Relaxed point defects in YPrSiTeO4 (Pbcm)

Each is one defect in a periodic cell, named by the atoms that it adds and removes. Nearby atoms may have rearranged, and its site needn't be the most stable one. Unless it was free, the lattice is the bulk crystal's, which may come from another functional.

Te in place of one Pr atom (O64Pr15Si16Te17Y16, charge -2, atomic moments summing to 0.6 μB), loosely relaxed in r2SCAN:
128
Lattice="0 7.1744 -11.4764 0 7.1744 11.4764 12.203 7.1744 0" pbc="T T T"
Te 3.479 9.903 -8.612
Pr 6.564 10.799 -8.613
Te 8.713 13.423 -8.612
Pr 11.704 14.495 -8.613
O 0.265 9.099 -7.046
O 5.755 12.626 -7.026
O 11.857 12.655 -7.006
O 6.347 9.285 -6.847
O 1.695 11.295 -6.017
O 7.844 11.355 -6.001
O 10.48 14.888 -6.012
O 4.307 7.716 -5.856
Y 2.337 8.964 -5.755
Y 8.364 9.007 -5.76
Si 11.45 16.171 -5.751
Si 0.705 5.392 -5.74
Si 5.305 8.977 -5.667
Y 3.721 12.541 -5.736
Si 6.801 12.575 -5.748
Y 9.831 12.589 -5.72
O 1.645 6.683 -5.416
O 10.493 10.244 -5.399
O 7.752 13.872 -5.436
O 4.306 10.241 -5.318
O 0.296 8.929 -4.474
O 5.748 12.477 -4.474
O 11.856 12.473 -4.464
O 6.371 8.872 -4.382
Te 2.487 4.419 -2.93
Pr 0.643 6.993 -2.91
Pr 6.695 6.977 -2.866
Te 9.67 7.952 -2.909
Pr 5.387 10.572 -2.868
Pr 11.551 10.559 -2.916
Te 8.616 11.55 -2.909
Pr 6.697 14.152 -2.882
Te 3.519 8.003 -2.804
Te 2.486 11.593 -2.818
Te 9.666 15.124 -2.837
Pr 11.55 17.732 -2.832
O 5.761 12.485 -1.351
O 6.37 16.047 -1.368
O 0.296 1.754 -1.274
O 5.748 5.302 -1.274
O 0.305 8.876 -1.273
O 6.378 8.896 -1.301
O 11.878 12.48 -1.332
O 11.857 19.648 -1.285
O 4.305 3.066 -0.431
O 1.711 6.65 -0.362
O 7.752 6.697 -0.312
O 4.356 10.229 -0.32
O 10.46 10.264 -0.279
O 7.786 13.796 -0.317
O 1.646 13.857 -0.332
O 10.493 17.418 -0.349
Y 9.844 12.626 -0.189
Y 8.401 9.03 -0.12
Si 6.802 12.511 -0.057
Si 5.304 16.151 -0.082
Y 2.337 1.788 0.007
Si 0.724 5.392 -0.047
Y 3.721 5.365 -0.011
Si 6.801 5.401 0
Y 2.333 8.976 -0.013
Si 5.337 8.963 -0.012
Si 11.449 8.997 0.002
Si 0.706 12.566 -0.009
Y 8.364 16.182 0.011
Si 11.459 16.154 0.004
Y 9.832 19.764 -0.028
Y 3.767 12.633 0.079
O 4.307 14.889 0.107
O 7.825 11.257 0.166
O 1.696 4.12 0.268
O 4.371 7.688 0.315
O 10.481 7.713 0.264
O 1.688 11.311 0.335
O 10.472 14.897 0.344
O 7.844 18.53 0.253
O 6.346 16.459 1.098
O 5.752 12.492 1.181
O 11.912 12.686 1.224
O 0.264 1.925 1.298
O 5.755 5.452 1.278
O 0.3 9.066 1.28
O 6.373 9.053 1.259
O 11.858 19.829 1.258
Pr 0.666 3.85 2.864
Te 2.495 6.401 2.864
Pr 5.447 7.352 2.864
Te 9.265 9.354 2.864
Te 3.518 9.893 2.863
Pr 0.683 11.009 2.864
Pr 6.483 11.011 2.864
Te 9.323 12.251 2.863
Te 2.606 13.593 2.864
Pr 11.455 14.59 2.865
Te 8.186 14.834 2.863
Te 9.718 17.495 2.863
O 0.299 9.067 4.449
O 6.374 9.053 4.469
O 5.752 12.492 4.546
O 11.911 12.686 4.504
O 4.37 7.689 5.413
O 1.688 11.312 5.392
O 10.472 14.897 5.384
O 7.825 11.257 5.561
Y 3.766 12.634 5.649
Y 2.334 8.976 5.74
Si 5.338 8.964 5.74
Si 11.459 16.154 5.725
Si 0.723 5.392 5.775
Y 8.402 9.028 5.848
Si 6.802 12.512 5.784
Y 9.843 12.622 5.915
O 4.357 10.23 6.048
O 10.46 10.264 6.006
O 7.786 13.797 6.044
O 1.708 6.65 6.09
O 0.306 8.876 7.002
O 6.378 8.896 7.029
O 5.761 12.485 7.078
O 11.877 12.479 7.06
Te 3.519 7.996 8.531
Pr 0.644 6.992 8.637
Pr 5.386 10.572 8.595
Te 8.618 11.55 8.636

Te in place of one Pr atom (O64Pr15Si16Te17Y16, charge -4, atomic moments summing to 0.6 μB), loosely relaxed in r2SCAN:
128
Lattice="0 7.1744 -11.4764 0 7.1744 11.4764 12.203 7.1744 0" pbc="T T T"
Te 3.57 9.983 -8.612
Pr 6.655 10.786 -8.61
Te 8.553 13.528 -8.611
Pr 11.428 14.611 -8.61
O 5.74 12.615 -7.065
O 0.323 9.092 -7.023
O 11.809 12.658 -6.993
O 6.467 9.14 -6.865
O 1.704 11.309 -6.063
O 7.824 11.334 -6.087
O 10.505 14.92 -6.075
O 4.328 7.697 -5.764
Y 3.739 12.541 -5.777
Y 9.83 12.548 -5.761
Si 6.799 12.565 -5.799
Si 0.7 5.409 -5.743
Y 2.38 8.942 -5.721
Si 5.381 8.931 -5.682
Y 8.42 8.955 -5.717
Si 11.512 16.168 -5.736
O 7.746 13.863 -5.473
O 1.647 6.685 -5.392
O 4.393 10.22 -5.371
O 10.501 10.239 -5.442
O 0.351 8.891 -4.458
O 5.754 12.473 -4.523
O 11.864 12.472 -4.458
O 6.422 8.857 -4.374
Te 8.687 11.607 -3.033
Pr 6.752 14.174 -2.977
Te 2.494 4.395 -2.886
Pr 0.661 6.983 -2.895
Pr 5.398 10.561 -2.91
Pr 11.577 10.578 -2.867
Te 2.495 11.57 -2.857
Te 9.693 15.184 -2.899
Pr 11.577 17.751 -2.876
Pr 6.75 6.999 -2.766
Te 3.55 7.983 -2.75
Te 9.696 8.012 -2.846
O 5.895 12.449 -1.57
O 6.423 16.031 -1.369
O 0.351 1.715 -1.286
O 0.328 8.899 -1.274
O 6.429 8.951 -1.256
O 11.888 12.51 -1.281
O 11.865 19.647 -1.285
O 5.754 5.297 -1.22
O 4.392 3.044 -0.373
O 10.562 10.263 -0.354
O 7.836 13.755 -0.408
O 1.715 6.664 -0.292
O 7.746 6.688 -0.272
O 4.332 10.214 -0.328
Si 6.942 12.382 -0.301
O 1.649 13.858 -0.349
O 10.5 17.413 -0.3
Si 5.381 16.105 -0.062
Y 2.38 1.766 -0.023
Si 0.729 5.402 0
Y 3.739 5.364 0.036
Y 2.363 9.003 -0.005
Si 5.384 9.019 0.023
Y 8.473 8.987 0.046
Si 11.512 8.992 -0.008
O 8.065 11.216 -0.042
Si 0.701 12.583 0
Y 9.887 12.572 -0.024
O 4.329 14.87 0.02
Y 8.42 16.128 -0.026
Si 11.485 16.154 0.004
Y 9.831 19.723 0.016
Si 6.8 5.39 0.055
O 1.704 4.134 0.32
O 10.504 7.745 0.33
O 10.502 14.885 0.302
O 7.826 18.507 0.341
O 4.443 7.723 0.388
O 1.672 11.328 0.383
Y 3.825 12.622 0.382
O 5.901 12.059 0.857
O 6.468 16.314 1.121
O 11.81 19.833 1.25
O 0.323 1.916 1.279
O 5.742 5.439 1.321
O 0.322 9.06 1.282
O 6.441 9.119 1.29
O 11.889 12.657 1.276
Pr 0.68 3.806 2.866
Te 2.519 6.449 2.868
Pr 5.475 7.419 2.866
Te 3.536 10.058 2.868
Te 9.626 10.051 2.865
Pr 0.595 11.021 2.867
Pr 6.624 11.144 2.868
Te 8.613 13.571 2.865
Te 2.21 13.799 2.869
Te 5.091 13.94 2.866
Pr 11.533 14.559 2.868
Te 9.671 17.148 2.869
O 6.442 9.119 4.444
O 0.324 9.062 4.452
O 11.888 12.656 4.457
O 5.9 12.061 4.877
O 4.443 7.725 5.346
O 1.671 11.329 5.352
Y 3.825 12.624 5.355
O 10.505 14.885 5.43
Si 0.729 5.402 5.734
Y 2.364 9.006 5.741
Si 5.385 9.019 5.71
Y 8.474 8.988 5.689
Si 11.486 16.154 5.729
O 8.064 11.218 5.773
Y 9.887 12.573 5.758
O 1.712 6.665 6.027
Si 6.942 12.383 6.034
O 4.333 10.215 6.063
O 10.562 10.264 6.086
O 7.836 13.756 6.14
O 0.329 8.9 7.008
O 6.431 8.95 6.99
O 11.887 12.509 7.014
O 5.895 12.45 7.303
Te 3.547 7.98 8.484
Pr 0.664 6.983 8.626
Pr 5.399 10.56 8.643
Te 8.688 11.608 8.762

Te in place of one Y atom (O64Pr16Si16Te17Y15, charge +1), loosely relaxed in r2SCAN:
128
Lattice="0 7.1744 -11.4764 0 7.1744 11.4764 12.203 7.1744 0" pbc="T T T"
Pr 11.578 14.569 -8.658
Te 3.655 10.043 -8.635
Pr 6.76 10.973 -8.585
Te 8.625 13.577 -8.591
O 0.342 9.026 -7.034
O 6.456 9.025 -7.015
O 11.898 12.604 -6.992
O 5.771 12.652 -7.004
O 4.406 7.671 -6.087
O 1.681 11.259 -6.082
O 7.787 11.288 -6.054
O 10.505 14.857 -6.062
Y 2.364 8.895 -5.802
Si 5.398 8.925 -5.753
Y 3.736 12.421 -5.829
Y 9.844 12.535 -5.776
Si 11.494 16.121 -5.762
Si 0.729 5.344 -5.709
Y 8.468 8.944 -5.748
Si 6.807 12.554 -5.717
O 1.741 6.588 -5.396
O 4.401 10.176 -5.404
O 10.514 10.23 -5.386
O 7.799 13.81 -5.395
O 0.335 8.854 -4.48
O 6.427 8.85 -4.456
O 5.75 12.461 -4.446
O 11.888 12.461 -4.423
Pr 6.758 6.978 -2.862
Te 3.516 7.83 -2.893
Te 9.689 7.955 -2.873
Pr 5.459 10.537 -2.878
Pr 11.48 10.567 -2.882
Te 2.531 11.475 -2.913
Te 8.6 11.532 -2.881
Te 9.672 15.146 -2.872
Pr 11.521 17.717 -2.911
Pr 0.534 7.016 -2.849
Pr 6.795 14.114 -2.838
Te 2.643 4.547 -2.6
O 0.308 1.742 -1.323
O 0.298 8.931 -1.288
O 6.413 8.875 -1.276
O 5.764 12.443 -1.297
O 6.493 16.058 -1.3
O 11.809 19.562 -1.306
O 5.764 5.333 -1.249
O 11.871 12.497 -1.247
Te 2.467 2.27 -0.728
O 1.671 13.684 -0.491
O 4.477 3.02 -0.426
O 7.813 6.663 -0.31
O 1.635 6.784 -0.259
O 4.385 10.233 -0.335
O 10.492 10.234 -0.35
O 7.781 13.791 -0.322
O 10.46 17.403 -0.288
Si 6.818 5.409 0.018
Y 2.335 9.027 -0.007
Si 5.383 8.99 0.013
Y 8.473 8.959 0.01
Si 11.501 8.992 0.02
Si 0.682 12.488 -0.046
Si 6.791 12.523 0
Y 9.813 12.531 0.036
Y 3.706 12.62 -0.036
Si 5.454 16.079 -0.009
Y 8.485 16.137 0.031
Si 11.472 16.155 0.009
Y 9.829 19.722 0.008
Si 0.674 5.507 0.053
Y 3.745 5.544 0.157
O 10.523 7.705 0.291
O 1.669 11.24 0.335
O 7.801 11.27 0.306
O 4.599 14.757 0.289
O 10.494 14.881 0.311
O 7.795 18.488 0.331
O 1.723 4.316 0.448
O 4.378 7.742 0.352
O 11.859 19.795 1.247
O 0.234 1.958 1.332
O 5.779 5.511 1.305
O 0.314 9.058 1.286
O 6.432 9.056 1.285
O 5.761 12.568 1.287
O 11.821 12.687 1.316
O 6.474 16.262 1.271
Pr 0.686 3.786 2.829
Pr 0.642 10.973 2.847
Te 2.507 13.583 2.847
Pr 5.453 14.552 2.814
Pr 5.482 7.402 2.909
Te 3.603 10.011 2.927
Te 9.677 9.989 2.882
Pr 6.761 10.965 2.878
Te 8.6 13.578 2.859
Pr 11.535 14.566 2.896
Te 9.688 17.179 2.901
Te 2.514 6.476 2.956
O 5.782 12.634 4.444
O 6.413 9.034 4.512
O 0.332 9.063 4.47
O 11.868 12.637 4.457
O 7.794 11.282 5.424
O 10.517 14.88 5.423
O 1.727 11.246 5.531
O 4.39 7.677 5.558
Y 2.347 8.884 5.649
Y 3.757 12.485 5.592
Si 0.707 5.354 5.735
Y 8.469 8.935 5.723
Y 9.839 12.526 5.696
Si 6.818 12.558 5.734
Si 5.383 8.953 5.802
Si 11.502 16.143 5.76
O 7.816 13.812 6.048
O 1.703 6.602 6.103
O 4.397 10.217 6.133
O 10.507 10.208 6.053
O 0.35 8.884 7.037
O 11.853 12.443 7.008
O 5.764 12.481 7.005
O 6.441 8.865 7.069
Pr 0.587 6.902 8.625
Te 3.543 7.952 8.619
Pr 5.587 10.589 8.606
Te 8.631 11.57 8.603

Te in place of one Y atom (O64Pr16Si16Te17Y15, charge -1), loosely relaxed in r2SCAN:
128
Lattice="0 7.1744 -11.4764 0 7.1744 11.4764 12.203 7.1744 0" pbc="T T T"
Te 2.463 8.679 -10.924
Te 3.559 9.976 -8.71
Pr 6.796 10.981 -8.671
Te 8.644 13.562 -8.593
Pr 11.597 14.554 -8.64
O 6.432 9.079 -7.075
O 0.345 9.063 -7.044
O 5.758 12.607 -7.039
O 11.88 12.623 -7.015
O 4.418 7.717 -6.109
O 1.694 11.312 -6.095
O 7.818 11.286 -6.084
O 10.516 14.882 -6.086
Si 5.381 9 -5.8
Si 6.81 12.531 -5.767
Si 11.501 16.146 -5.768
Si 0.711 5.364 -5.726
Y 2.352 8.982 -5.736
Y 8.465 8.998 -5.75
Y 3.735 12.642 -5.658
Y 9.848 12.571 -5.726
O 4.361 10.256 -5.585
O 1.693 6.634 -5.409
O 10.506 10.242 -5.422
O 7.775 13.81 -5.435
O 0.34 8.879 -4.487
O 6.414 8.942 -4.513
O 5.774 12.423 -4.481
O 11.862 12.473 -4.451
Pr 0.651 6.964 -2.871
Pr 6.745 6.984 -2.918
Te 3.596 7.954 -2.936
Te 9.674 7.955 -2.907
Pr 5.463 10.549 -2.859
Te 2.513 11.469 -2.932
Te 8.612 11.536 -2.886
Pr 6.753 14.133 -2.912
Te 9.693 15.12 -2.909
Pr 11.534 17.717 -2.905
Te 2.512 4.353 -2.811
Pr 11.556 10.538 -2.831
O 0.189 1.633 -1.337
O 5.784 5.426 -1.319
O 0.312 8.905 -1.299
O 6.429 8.865 -1.292
O 5.746 12.458 -1.284
O 11.841 12.49 -1.253
O 6.51 15.975 -1.297
O 11.821 19.572 -1.304
O 1.751 13.567 -0.507
O 4.788 3.253 -0.365
O 1.633 6.737 -0.358
O 7.832 6.66 -0.295
O 4.4 10.198 -0.344
O 10.44 10.234 -0.349
O 7.807 13.783 -0.322
O 10.485 17.401 -0.312
Si 0.693 12.427 -0.051
Y 3.712 5.296 0.045
Si 6.801 5.415 -0.024
Si 0.659 5.487 0.039
Y 2.346 8.908 0.005
Si 5.379 8.926 -0.015
Y 8.451 8.947 -0.009
Si 11.453 8.983 -0.027
Y 3.714 12.431 -0.005
Si 6.796 12.541 -0.013
Y 9.809 12.542 -0.003
Y 8.492 16.122 -0.03
Si 11.479 16.138 -0.014
Si 5.483 16.197 -0.019
Y 9.828 19.738 -0.009
O 4.381 7.674 0.29
O 10.486 7.705 0.339
O 1.659 11.161 0.323
O 7.766 11.268 0.32
O 10.47 14.884 0.276
O 7.784 18.488 0.302
O 4.458 14.947 0.368
O 1.665 4.325 0.508
O 0.192 2.02 1.306
O 5.779 5.494 1.276
O 0.306 9.012 1.279
O 6.421 9.02 1.264
O 5.749 12.636 1.264
O 11.778 12.734 1.297
O 6.51 16.195 1.284
O 11.894 19.792 1.25
Pr 0.597 3.87 2.839
Te 3.597 9.942 2.838
Pr 6.739 10.951 2.848
Te 2.509 6.425 2.913
Pr 5.452 7.37 2.884
Te 9.662 9.969 2.869
Pr 0.656 10.942 2.871
Te 8.603 13.551 2.875
Pr 5.483 14.522 2.879
Pr 11.527 14.575 2.9
Te 9.689 17.168 2.859
Te 2.584 13.427 2.967
O 0.336 9.061 4.472
O 6.451 9.077 4.451
O 5.773 12.613 4.457
O 11.844 12.664 4.475
O 4.446 7.715 5.379
O 7.826 11.301 5.432
O 10.502 14.9 5.41
O 1.689 11.26 5.477
Si 0.705 5.39 5.741
Si 5.408 8.99 5.737
Y 8.471 8.986 5.727
Si 6.814 12.546 5.734
Y 2.37 8.982 5.758
Y 3.737 12.554 5.798
Y 9.838 12.588 5.775
Si 11.498 16.154 5.755
O 4.399 10.237 6.042
O 10.517 10.236 6.043
O 7.777 13.833 6.047
O 1.686 6.656 6.074
O 0.338 8.888 7.03
O 6.467 8.914 7.002
O 5.775 12.46 7.016
O 11.87 12.472 7.023
Te 3.659 7.9 8.556
Te 8.614 11.547 8.613
Pr 0.698 6.97 8.666
Pr 5.475 10.566 8.67

Te in place of one Y atom (O64Pr16Si16Te17Y15, charge -5), loosely relaxed in r2SCAN:
128
Lattice="0 7.1744 -11.4764 0 7.1744 11.4764 12.203 7.1744 0" pbc="T T T"
Pr 6.66 10.925 -8.766
Pr 11.553 14.573 -8.686
Te 8.617 13.548 -8.629
Te 3.625 10.016 -8.479
O 11.847 12.654 -7.064
O 6.448 9.035 -6.992
O 0.33 9.071 -7.046
O 5.782 12.625 -7.002
O 10.502 14.886 -6.07
O 4.382 7.701 -6.043
O 1.683 11.303 -6.026
O 7.848 11.268 -6.034
Si 0.695 5.422 -5.783
Y 9.844 12.537 -5.792
Si 11.494 16.148 -5.775
Si 5.393 8.947 -5.728
Y 2.363 9.031 -5.718
Y 8.44 8.964 -5.721
Si 6.84 12.519 -5.748
Y 3.757 12.592 -5.675
O 1.668 6.709 -5.54
O 7.829 13.795 -5.453
O 10.521 10.22 -5.375
O 4.431 10.212 -5.332
O 0.314 8.89 -4.48
O 11.842 12.523 -4.513
O 6.433 8.837 -4.441
O 5.84 12.401 -4.449
Te 2.447 4.476 -3.065
Pr 0.61 7.004 -2.858
Te 3.566 7.933 -2.87
Te 9.619 7.921 -2.892
Pr 5.428 10.525 -2.87
Pr 11.535 10.545 -2.852
Te 2.443 11.418 -2.878
Te 8.618 11.555 -2.892
Te 9.691 15.121 -2.89
Pr 11.496 17.743 -2.9
Pr 6.682 6.893 -2.77
Pr 6.775 14.133 -2.794
O 0.115 1.663 -1.392
O 5.651 5.242 -1.34
O 6.408 8.875 -1.256
O 0.278 8.959 -1.306
O 5.781 12.418 -1.29
O 11.797 12.512 -1.268
O 11.783 19.586 -1.318
O 6.497 16.098 -1.247
Te 3.178 2.335 -0.645
O 1.646 13.641 -0.479
O 7.69 6.482 -0.427
O 1.512 6.834 -0.365
O 10.436 10.236 -0.31
O 4.39 10.264 -0.338
O 7.797 13.737 -0.311
O 10.477 17.431 -0.297
Y 3.727 12.786 -0.1
Y 9.751 19.774 -0.076
Si 6.673 5.138 -0.009
Si 0.589 5.571 0.041
Y 8.432 8.923 0.01
Y 2.353 8.995 -0.025
Si 5.349 8.992 0.02
Si 11.468 8.976 -0.019
Si 0.646 12.456 -0.043
Si 6.786 12.484 0.019
Y 9.779 12.519 -0.007
Y 8.476 16.158 0.012
Si 11.466 16.169 -0.003
Si 5.478 16.196 0.124
Y 3.725 5.06 0.265
O 10.438 7.712 0.295
O 7.819 11.231 0.276
O 10.458 14.913 0.278
O 7.949 18.465 0.343
O 4.33 7.776 0.359
O 1.59 11.192 0.357
O 4.971 14.597 0.448
O 5.568 3.586 0.465
O 1.546 4.396 0.533
O 11.819 19.808 1.241
O 0.162 1.928 1.324
O 5.852 5.71 1.334
O 0.289 9.03 1.289
O 6.42 9.062 1.286
O 5.785 12.414 1.322
O 11.703 12.77 1.297
O 6.696 16.038 1.395
Pr 0.659 3.791 2.738
Pr 0.639 10.981 2.839
Te 2.522 13.59 2.775
Pr 5.526 14.495 2.795
Te 2.471 6.446 2.92
Pr 5.434 7.391 2.873
Te 9.654 9.944 2.892
Te 3.57 9.999 2.908
Pr 6.754 10.928 2.903
Te 8.628 13.511 2.892
Pr 11.511 14.574 2.905
Te 9.681 17.159 2.938
O 6.467 9.045 4.46
O 0.334 9.059 4.483
O 5.757 12.612 4.456
O 11.836 12.618 4.456
O 4.43 7.711 5.292
O 1.666 11.326 5.332
O 7.774 11.274 5.423
O 10.513 14.874 5.432
Si 0.683 5.384 5.733
Y 2.362 8.949 5.703
Si 5.408 8.942 5.723
Y 8.467 8.948 5.746
Y 3.709 12.595 5.663
Y 9.822 12.553 5.741
Si 6.786 12.539 5.75
Si 11.502 16.133 5.768
O 1.649 6.662 6.028
O 10.5 10.231 6.044
O 7.792 13.795 6.023
O 4.41 10.191 6.07
O 6.454 8.837 6.994
O 0.348 8.873 7.038
O 5.723 12.47 7.004
O 11.84 12.489 7.017
Te 3.736 7.509 8.29
Te 8.549 11.487 8.548
Pr 5.301 10.446 8.595
Pr 0.696 6.976 8.72

Te in place of one Y atom (O64Pr16Si16Te17Y15, charge -2, atomic moments summing to 0.7 μB), loosely relaxed in r2SCAN:
128
Lattice="0 7.1744 -11.4764 0 7.1744 11.4764 12.203 7.1744 0" pbc="T T T"
Te 2.384 8.722 -10.963
Pr 11.63 14.57 -8.694
Pr 6.795 10.99 -8.628
Te 8.667 13.574 -8.609
Te 3.713 10.16 -8.483
O 0.37 9.057 -7.061
O 6.479 9.058 -7.013
O 11.892 12.632 -7.031
O 5.801 12.666 -7.03
O 4.433 7.718 -6.076
O 1.697 11.305 -6.083
O 7.827 11.306 -6.081
O 10.526 14.885 -6.096
Si 6.835 12.563 -5.754
Y 9.864 12.582 -5.753
Si 11.52 16.142 -5.79
Si 0.721 5.371 -5.74
Y 2.386 8.995 -5.717
Si 5.421 8.976 -5.745
Y 8.483 8.986 -5.729
Y 3.755 12.579 -5.738
O 1.711 6.632 -5.414
O 4.443 10.231 -5.379
O 10.528 10.235 -5.415
O 7.814 13.831 -5.434
O 0.35 8.87 -4.501
O 6.464 8.889 -4.466
O 5.786 12.458 -4.484
O 11.865 12.487 -4.47
Pr 0.652 6.962 -2.871
Pr 6.744 6.97 -2.897
Te 3.593 7.935 -2.905
Te 9.667 7.942 -2.918
Pr 5.446 10.545 -2.892
Pr 11.54 10.54 -2.872
Te 2.5 11.452 -2.948
Te 8.602 11.545 -2.9
Pr 6.741 14.143 -2.895
Te 9.687 15.121 -2.909
Pr 11.533 17.709 -2.931
Te 2.503 4.347 -2.81
O 0.126 1.645 -1.39
O 5.776 5.412 -1.31
O 0.296 8.91 -1.303
O 6.419 8.869 -1.289
O 5.732 12.461 -1.288
O 11.827 12.475 -1.26
O 6.484 15.978 -1.271
O 11.788 19.53 -1.315
O 1.729 13.481 -0.561
O 1.602 6.746 -0.375
O 10.377 10.23 -0.384
O 4.777 3.263 -0.344
O 7.82 6.653 -0.307
O 4.385 10.206 -0.338
O 7.797 13.781 -0.331
O 10.462 17.389 -0.297
Si 11.406 8.991 -0.072
Si 0.67 12.374 -0.07
Si 6.794 5.408 -0.016
Si 0.641 5.491 0.031
Y 2.338 8.895 0.019
Si 5.366 8.938 -0.015
Y 8.427 8.941 -0.006
Y 3.694 12.455 -0.021
Si 6.777 12.546 -0.013
Y 9.793 12.526 -0.002
Y 8.474 16.115 -0.009
Si 11.464 16.13 -0.017
Si 5.458 16.205 0.015
Y 9.815 19.722 -0.017
Y 3.708 5.263 0.078
O 4.38 7.68 0.305
O 10.468 7.697 0.312
O 1.636 11.12 0.344
O 7.746 11.271 0.319
O 10.458 14.872 0.271
O 7.783 18.486 0.301
O 4.434 14.974 0.419
O 1.664 4.349 0.51
O 11.882 19.775 1.234
O 0.127 2.073 1.254
O 5.784 5.502 1.287
O 0.289 8.998 1.277
O 6.414 9.032 1.264
O 5.738 12.652 1.265
O 11.767 12.722 1.291
O 6.515 16.206 1.299
Pr 0.692 3.849 2.812
Te 3.61 9.965 2.848
Pr 6.738 10.969 2.849
Te 2.484 6.496 2.89
Pr 5.454 7.385 2.878
Te 9.673 9.982 2.866
Pr 0.658 10.939 2.867
Te 8.594 13.566 2.864
Pr 5.447 14.573 2.879
Pr 11.522 14.559 2.892
Te 9.691 17.167 2.875
Te 2.579 13.452 2.957
O 0.346 9.052 4.463
O 6.457 9.079 4.451
O 5.773 12.623 4.46
O 11.861 12.648 4.459
O 4.447 7.716 5.361
O 7.825 11.297 5.42
O 10.513 14.89 5.403
O 1.689 11.257 5.471
Si 0.711 5.389 5.734
Y 2.382 8.954 5.749
Si 5.411 8.984 5.736
Y 8.48 8.985 5.722
Si 6.818 12.545 5.733
Y 9.846 12.575 5.749
Si 11.513 16.142 5.747
Y 3.741 12.542 5.79
O 4.403 10.231 6.047
O 10.536 10.232 6.032
O 7.797 13.817 6.042
O 1.705 6.645 6.055
O 0.349 8.87 7.022
O 6.47 8.91 7.002
O 5.78 12.455 7.017
O 11.868 12.482 7.011
Te 3.667 7.884 8.544
Te 8.611 11.527 8.601
Pr 0.708 6.959 8.676
Pr 5.457 10.557 8.683

Te in place of one Y atom (O64Pr16Si16Te17Y15, charge -4, atomic moments summing to 0.6 μB), loosely relaxed in r2SCAN:
128
Lattice="0 7.1744 -11.4764 0 7.1744 11.4764 12.203 7.1744 0" pbc="T T T"
Pr 6.657 10.93 -8.782
Pr 11.553 14.565 -8.691
Te 8.615 13.542 -8.623
Te 3.606 9.994 -8.541
O 0.326 9.062 -7.052
O 11.847 12.647 -7.059
O 6.446 9.04 -7.009
O 5.769 12.621 -7.006
O 4.389 7.697 -6.053
O 10.497 14.883 -6.063
O 1.689 11.29 -6.042
O 7.824 11.279 -6.012
Si 0.692 5.41 -5.78
Y 2.358 8.988 -5.756
Y 9.835 12.542 -5.786
Si 11.49 16.145 -5.778
Si 5.392 8.95 -5.746
Y 8.439 8.974 -5.734
Y 3.746 12.529 -5.74
Si 6.82 12.535 -5.739
O 1.67 6.693 -5.529
O 4.423 10.218 -5.379
O 10.519 10.223 -5.385
O 7.81 13.809 -5.447
O 0.32 8.89 -4.488
O 6.427 8.852 -4.454
O 11.846 12.513 -4.505
O 5.79 12.453 -4.45
Te 2.472 4.5 -3.029
Pr 0.606 7.006 -2.87
Te 9.62 7.944 -2.901
Te 3.555 7.963 -2.893
Pr 5.441 10.543 -2.874
Pr 11.533 10.549 -2.857
Te 2.48 11.484 -2.892
Te 8.616 11.556 -2.895
Te 9.68 15.129 -2.886
Pr 11.503 17.734 -2.907
Pr 6.7 6.923 -2.8
Pr 6.772 14.138 -2.782
O 0.122 1.665 -1.397
O 5.661 5.278 -1.338
O 6.405 8.875 -1.265
O 0.285 8.953 -1.305
O 5.771 12.422 -1.282
O 11.813 12.509 -1.272
O 11.787 19.572 -1.317
O 6.483 16.107 -1.248
Te 3.125 2.273 -0.589
O 1.648 13.64 -0.476
O 7.711 6.506 -0.424
O 1.55 6.816 -0.362
O 4.382 10.248 -0.331
O 10.439 10.232 -0.316
O 7.795 13.736 -0.309
O 10.474 17.422 -0.295
Y 3.725 12.747 -0.064
Y 9.76 19.762 -0.061
Si 6.69 5.182 -0.015
Si 0.611 5.555 0.031
Y 8.433 8.914 0.011
Y 2.349 8.995 -0.03
Si 5.345 8.973 0.009
Si 11.47 8.973 -0.024
Si 0.652 12.453 -0.043
Si 6.787 12.481 0.023
Y 9.786 12.509 -0.008
Y 8.483 16.148 0.016
Si 11.469 16.163 -0.004
Si 5.49 16.193 0.136
Y 3.726 5.192 0.185
O 4.325 7.743 0.319
O 10.447 7.703 0.291
O 1.608 11.192 0.348
O 7.816 11.225 0.275
O 10.468 14.903 0.284
O 7.922 18.468 0.339
O 5.503 3.574 0.449
O 1.594 4.389 0.509
O 4.98 14.6 0.462
O 11.825 19.793 1.241
O 0.164 1.93 1.321
O 5.844 5.72 1.317
O 0.295 9.029 1.286
O 6.407 9.04 1.282
O 5.783 12.405 1.326
O 11.733 12.751 1.291
O 6.703 16.05 1.393
Pr 0.657 3.786 2.735
Pr 0.639 10.976 2.844
Te 2.524 13.574 2.786
Pr 5.531 14.483 2.801
Te 2.492 6.431 2.913
Pr 5.447 7.382 2.892
Te 9.648 9.939 2.894
Te 3.575 9.976 2.911
Pr 6.751 10.913 2.904
Te 8.633 13.495 2.887
Pr 11.514 14.569 2.895
Te 9.676 17.159 2.931
O 6.445 9.031 4.487
O 0.333 9.052 4.477
O 5.76 12.599 4.458
O 11.852 12.625 4.454
O 4.41 7.689 5.391
O 1.667 11.312 5.356
O 7.779 11.269 5.427
O 10.507 14.873 5.425
Si 0.697 5.378 5.731
Y 2.353 8.941 5.708
Si 6.793 12.536 5.747
Y 3.713 12.576 5.661
Y 9.828 12.553 5.735
Si 5.394 8.938 5.756
Y 8.464 8.949 5.756
Si 11.496 16.133 5.761
O 1.683 6.643 6.042
O 10.502 10.231 6.044
O 7.789 13.798 6.023
O 4.4 10.193 6.083
O 6.443 8.848 7.028
O 0.344 8.869 7.031
O 5.734 12.466 7.008
O 11.85 12.481 7.011
Te 3.681 7.702 8.463
Pr 5.361 10.505 8.603
Te 8.562 11.501 8.556
Pr 0.646 6.966 8.711
